Relaxed structures: Fm-3m NaF(100) on Amm2 BaTiO3(100)

8 cells of NaF(100) on 5 of BaTiO3(100), with [010] along [031]; the film is strained by −1.2% and −1.4% in the plane and +0.7% along its normal. The learned potential PET-MAD placed the film on the substrate, for up to three pairs of terminations. DFT then relaxed up to 6 Å on each side of the interface, with the rest of the substrate held and the rest of the film rigid, and the same atoms of each slab alone.

The strained slab of Fm-3m NaF(100) alone (64 F and 64 Na atoms), relaxed in r2SCAN+rVV10:
128
Lattice="-8.0162 4.0134 0 -4.0345 -8.0268 0 0 0 30.24" pbc="T T F"
F -3.932 -6.985 7.072
Na -5.936 -5.982 7.088
F -7.94 -4.978 7.071
Na -2.925 -4.979 7.087
Na -9.945 -3.975 7.089
F -4.928 -3.975 7.07
Na -6.932 -2.971 7.086
F -1.915 -2.972 7.071
F -8.936 -1.968 7.071
Na -3.919 -1.969 7.087
F -5.923 -0.965 7.07
Na -0.907 -0.965 7.087
Na -7.927 0.038 7.087
F -2.911 0.038 7.071
Na -4.914 1.042 7.086
F -6.919 2.045 7.071
Na -3.933 -6.986 9.381
F -5.937 -5.981 9.383
Na -7.94 -4.978 9.379
F -2.925 -4.978 9.383
F -9.945 -3.975 9.384
Na -4.929 -3.975 9.378
F -6.932 -2.971 9.382
Na -1.916 -2.972 9.379
Na -8.937 -1.968 9.379
F -3.919 -1.968 9.382
Na -5.923 -0.965 9.377
F -0.907 -0.965 9.383
F -7.928 0.038 9.383
Na -2.911 0.038 9.378
F -4.915 1.042 9.383
Na -6.919 2.044 9.38
F -3.934 -6.985 11.683
Na -5.939 -5.981 11.683
F -7.941 -4.977 11.683
Na -2.926 -4.978 11.683
Na -9.946 -3.976 11.685
F -4.929 -3.974 11.683
Na -6.933 -2.97 11.682
F -1.916 -2.972 11.683
F -8.938 -1.968 11.683
Na -3.92 -1.968 11.683
F -5.924 -0.964 11.682
Na -0.909 -0.965 11.683
Na -7.928 0.038 11.684
F -2.912 0.039 11.683
Na -4.916 1.043 11.682
F -6.92 2.045 11.684
Na -3.935 -6.984 13.983
F -5.939 -5.98 13.983
Na -7.943 -4.977 13.983
F -2.926 -4.977 13.983
F -9.947 -3.974 13.983
Na -4.93 -3.974 13.983
F -6.934 -2.97 13.983
Na -1.918 -2.97 13.983
Na -8.939 -1.967 13.983
F -3.922 -1.967 13.983
Na -5.926 -0.964 13.983
F -0.909 -0.964 13.983
F -7.93 0.04 13.983
Na -2.913 0.04 13.983
F -4.917 1.043 13.983
Na -6.921 2.046 13.983
F -3.935 -6.984 16.272
Na -5.939 -5.98 16.272
F -7.943 -4.977 16.272
Na -2.926 -4.977 16.272
Na -9.947 -3.974 16.272
F -4.93 -3.974 16.272
Na -6.934 -2.97 16.272
F -1.918 -2.97 16.272
F -8.939 -1.967 16.272
Na -3.922 -1.967 16.272
F -5.926 -0.964 16.272
Na -0.909 -0.964 16.272
Na -7.93 0.04 16.272
F -2.913 0.04 16.272
Na -4.917 1.043 16.272
F -6.921 2.046 16.272
Na -3.935 -6.984 18.56
F -5.939 -5.98 18.56
Na -7.943 -4.977 18.56
F -2.926 -4.977 18.56
F -9.947 -3.974 18.56
Na -4.93 -3.974 18.56
F -6.934 -2.97 18.56
Na -1.918 -2.97 18.56
Na -8.939 -1.967 18.56
F -3.922 -1.967 18.56
Na -5.926 -0.964 18.56
F -0.909 -0.964 18.56
F -7.93 0.04 18.56
Na -2.913 0.04 18.56
F -4.917 1.043 18.56
Na -6.921 2.046 18.56
F -3.928 -6.979 20.858
Na -5.933 -5.977 20.864
F -7.936 -4.973 20.858
Na -2.92 -4.973 20.864
Na -9.941 -3.97 20.864
F -4.923 -3.969 20.858
Na -6.928 -2.967 20.864
F -1.911 -2.966 20.858
F -8.931 -1.963 20.858
Na -3.916 -1.963 20.864
F -5.919 -0.959 20.858
Na -0.903 -0.96 20.864
Na -7.924 0.043 20.864
F -2.906 0.044 20.858
Na -4.911 1.047 20.864
F -6.914 2.051 20.858
Na -3.934 -6.985 23.148
Na -7.942 -4.978 23.148
Na -4.929 -3.975 23.148
Na -1.917 -2.972 23.148
Na -8.938 -1.968 23.148
Na -5.925 -0.965 23.148
Na -2.912 0.038 23.148
Na -6.92 2.045 23.148
F -5.937 -5.981 23.186
F -2.924 -4.977 23.186
F -9.945 -3.974 23.186
F -6.933 -2.97 23.186
F -3.92 -1.967 23.186
F -0.907 -0.964 23.186
F -7.928 0.04 23.186
F -4.915 1.043 23.186

The interface (25 Ba, 64 F, 64 Na, 75 O and 25 Ti atoms), relaxed in r2SCAN+rVV10:
253
Lattice="-8.0162 4.0134 0 -4.0345 -8.0268 0 0 0 50.4" pbc="T T F"
O -7.891 -5.929 6.801
O -3.878 -5.929 6.801
O -9.95 -3.867 6.802
O -5.936 -3.867 6.802
O -7.881 -1.916 6.801
O -3.867 -1.916 6.801
O -9.939 0.146 6.802
O -5.926 0.146 6.802
O -1.912 0.146 6.802
O -7.87 2.098 6.801
Ti -6.092 -6.077 6.922
Ti -10.095 -2.063 6.922
Ti -6.081 -2.063 6.922
Ti -2.068 -2.063 6.922
Ti -6.071 1.95 6.922
Ba -12.042 -4.007 8.719
Ba -8.029 -4.007 8.719
Ba -4.016 -4.007 8.719
Ba -8.018 0.006 8.719
Ba -4.005 0.006 8.719
O -5.973 -5.959 8.801
O -9.976 -1.945 8.801
O -5.963 -1.945 8.801
O -1.949 -1.945 8.801
O -5.952 2.068 8.801
Ti -6.096 -6.079 10.803
O -7.94 -5.962 10.787
O -3.927 -5.962 10.787
O -9.984 -3.913 10.788
O -5.971 -3.913 10.788
Ti -10.099 -2.066 10.803
Ti -6.086 -2.066 10.803
Ti -2.073 -2.066 10.803
O -7.93 -1.949 10.787
O -3.916 -1.949 10.787
O -9.974 0.1 10.788
O -5.96 0.1 10.788
O -1.947 0.1 10.788
Ti -6.075 1.947 10.803
O -7.919 2.064 10.787
O -5.981 -5.965 12.768
Ba -12.045 -4.008 12.768
Ba -8.032 -4.008 12.768
Ba -4.019 -4.008 12.768
O -9.984 -1.952 12.768
O -5.97 -1.952 12.768
O -1.957 -1.952 12.768
Ba -8.022 0.005 12.768
Ba -4.008 0.005 12.768
O -5.96 2.062 12.768
Ti -6.077 -6.061 14.754
O -7.961 -5.971 14.754
O -3.948 -5.971 14.754
O -9.995 -3.932 14.754
O -5.982 -3.932 14.754
Ti -10.08 -2.048 14.754
O -7.951 -1.958 14.754
Ti -6.067 -2.048 14.754
O -3.937 -1.958 14.754
Ti -2.054 -2.048 14.754
O -9.985 0.081 14.754
O -5.971 0.081 14.754
O -1.958 0.081 14.754
Ti -6.056 1.965 14.754
O -7.94 2.055 14.754
O -5.981 -5.965 16.74
Ba -12.045 -4.008 16.74
Ba -8.032 -4.008 16.74
Ba -4.019 -4.008 16.74
O -9.984 -1.952 16.74
O -5.97 -1.952 16.74
O -1.957 -1.952 16.74
Ba -8.022 0.005 16.74
Ba -4.008 0.005 16.74
O -5.96 2.062 16.74
Ti -6.077 -6.061 18.726
O -7.961 -5.971 18.726
O -3.948 -5.971 18.726
O -9.995 -3.932 18.726
O -5.982 -3.932 18.726
Ti -10.08 -2.048 18.726
O -7.951 -1.958 18.726
Ti -6.067 -2.048 18.726
O -3.937 -1.958 18.726
Ti -2.054 -2.048 18.726
O -9.985 0.081 18.726
O -5.971 0.081 18.726
O -1.958 0.081 18.726
Ti -6.056 1.965 18.726
O -7.94 2.055 18.726
O -5.982 -5.966 20.703
Ba -12.039 -4.007 20.686
Ba -8.036 -4.004 20.686
Ba -4.016 -4.001 20.687
O -5.974 -1.956 20.702
O -1.954 -1.952 20.703
O -9.987 -1.949 20.701
Ba -8.021 0.007 20.686
Ba -4.008 0.002 20.685
O -5.958 2.057 20.703
O -7.968 -5.983 22.707
Ti -6.066 -6.043 22.72
O -3.968 -5.968 22.711
O -5.997 -3.952 22.711
O -10.003 -3.941 22.727
Ti -10.072 -2.024 22.746
O -7.972 -1.956 22.731
Ti -6.069 -2.033 22.745
O -3.942 -1.968 22.726
Ti -2.034 -2.032 22.744
O -9.978 0.075 22.732
O -5.986 0.055 22.724
O -1.957 0.076 22.707
O -7.942 2.039 22.725
Ti -6.044 1.967 22.742
Ba -4.015 -7.989 24.57
Ba -8.047 -4.037 24.577
Ba -4.053 -3.995 24.577
O -5.979 -1.991 24.639
O -10.029 -1.935 24.641
O -1.93 -1.907 24.642
Ba -8.026 0.009 24.601
Ba -3.979 -0.006 24.568
O -5.919 2.039 24.641
O -5.992 -5.972 24.659
Na -6.058 -6.021 27.064
F -4.085 -7.14 27.331
F -8.037 -4.916 27.343
F -4.955 -4.042 27.345
F -3.157 0.026 27.329
Na -2.946 -5.184 27.442
Na -1.208 -1.13 27.393
Na -5.163 1.157 27.422
Na -10.073 -4.03 27.505
Na -6.909 -2.908 27.468
Na -4.073 -2.004 27.503
F -2.095 -3.149 27.565
F -8.94 -2.051 27.594
F -6.044 -0.874 27.587
F -7.192 2.021 27.558
Na -8.077 -0.009 27.77
Na -4.106 -7.065 29.716
F -6.069 -6.028 29.694
Na -8.036 -4.998 29.725
Na -5.033 -4.059 29.727
Na -3.074 0.031 29.715
F -3.048 -5.085 29.771
F -10.08 -4.026 29.778
F -7.007 -3.007 29.781
Na -2.083 -3.048 29.832
Na -9.041 -2.045 29.847
F -4.059 -2.011 29.778
Na -6.034 -0.974 29.844
F -1.103 -1.024 29.755
F -5.062 1.057 29.765
Na -7.09 2.025 29.829
F -8.068 -0.007 29.929
F -4.074 -7.045 32.069
Na -6.069 -6.031 32.062
F -8.065 -5.016 32.072
Na -3.059 -5.047 32.089
Na -10.078 -4.026 32.091
F -5.05 -4.032 32.073
Na -7.045 -3.022 32.092
F -2.061 -3.028 32.111
F -9.061 -2.028 32.116
Na -4.053 -2.016 32.092
F -6.047 -1.003 32.114
Na -1.061 -1.012 32.083
Na -8.063 -0.009 32.149
F -3.054 -0.001 32.069
Na -5.047 1.014 32.086
F -7.061 2.007 32.109
Na -4.062 -7.035 34.396
F -6.066 -6.032 34.396
Na -8.07 -5.029 34.396
F -3.053 -5.029 34.396
F -10.074 -4.026 34.396
Na -5.057 -4.026 34.396
F -7.061 -3.022 34.396
Na -2.044 -3.022 34.396
Na -9.065 -2.019 34.396
F -4.049 -2.019 34.396
Na -6.053 -1.015 34.396
F -1.036 -1.015 34.396
F -8.057 -0.012 34.396
Na -3.04 -0.012 34.396
F -5.044 0.991 34.396
Na -7.048 1.995 34.396
F -4.062 -7.035 36.685
Na -6.066 -6.032 36.685
F -8.07 -5.029 36.685
Na -3.053 -5.029 36.685
Na -10.074 -4.026 36.685
F -5.057 -4.026 36.685
Na -7.061 -3.022 36.685
F -2.044 -3.022 36.685
F -9.065 -2.019 36.685
Na -4.049 -2.019 36.685
F -6.053 -1.015 36.685
Na -1.036 -1.015 36.685
Na -8.057 -0.012 36.685
F -3.04 -0.012 36.685
Na -5.044 0.991 36.685
F -7.048 1.995 36.685
Na -4.062 -7.035 38.973
F -6.066 -6.032 38.973
Na -8.07 -5.029 38.973
F -3.053 -5.029 38.973
F -10.074 -4.026 38.973
Na -5.057 -4.026 38.973
F -7.061 -3.022 38.973
Na -2.044 -3.022 38.973
Na -9.065 -2.019 38.973
F -4.049 -2.019 38.973
Na -6.053 -1.015 38.973
F -1.036 -1.015 38.973
F -8.057 -0.012 38.973
Na -3.04 -0.012 38.973
F -5.044 0.991 38.973
Na -7.048 1.995 38.973
F -4.055 -7.031 41.271
Na -6.06 -6.029 41.278
F -8.063 -5.024 41.271
Na -3.047 -5.025 41.278
Na -10.068 -4.022 41.278
F -5.05 -4.021 41.271
Na -7.055 -3.018 41.278
F -2.037 -3.018 41.271
F -9.058 -2.014 41.271
Na -4.042 -2.015 41.278
F -6.045 -1.011 41.271
Na -1.03 -1.012 41.278
Na -8.051 -0.009 41.278
F -3.033 -0.008 41.271
Na -5.038 0.995 41.278
F -7.041 1.999 41.271
Na -4.061 -7.037 43.561
F -6.064 -6.032 43.6
Na -8.069 -5.03 43.561
F -3.051 -5.029 43.6
F -10.072 -4.026 43.6
Na -5.056 -4.027 43.561
F -7.059 -3.022 43.6
Na -2.043 -3.024 43.561
Na -9.064 -2.02 43.561
F -4.047 -2.019 43.6
Na -6.052 -1.017 43.561
F -1.034 -1.016 43.6
F -8.055 -0.012 43.6
Na -3.039 -0.014 43.561
F -5.042 0.991 43.6
Na -7.047 1.993 43.561
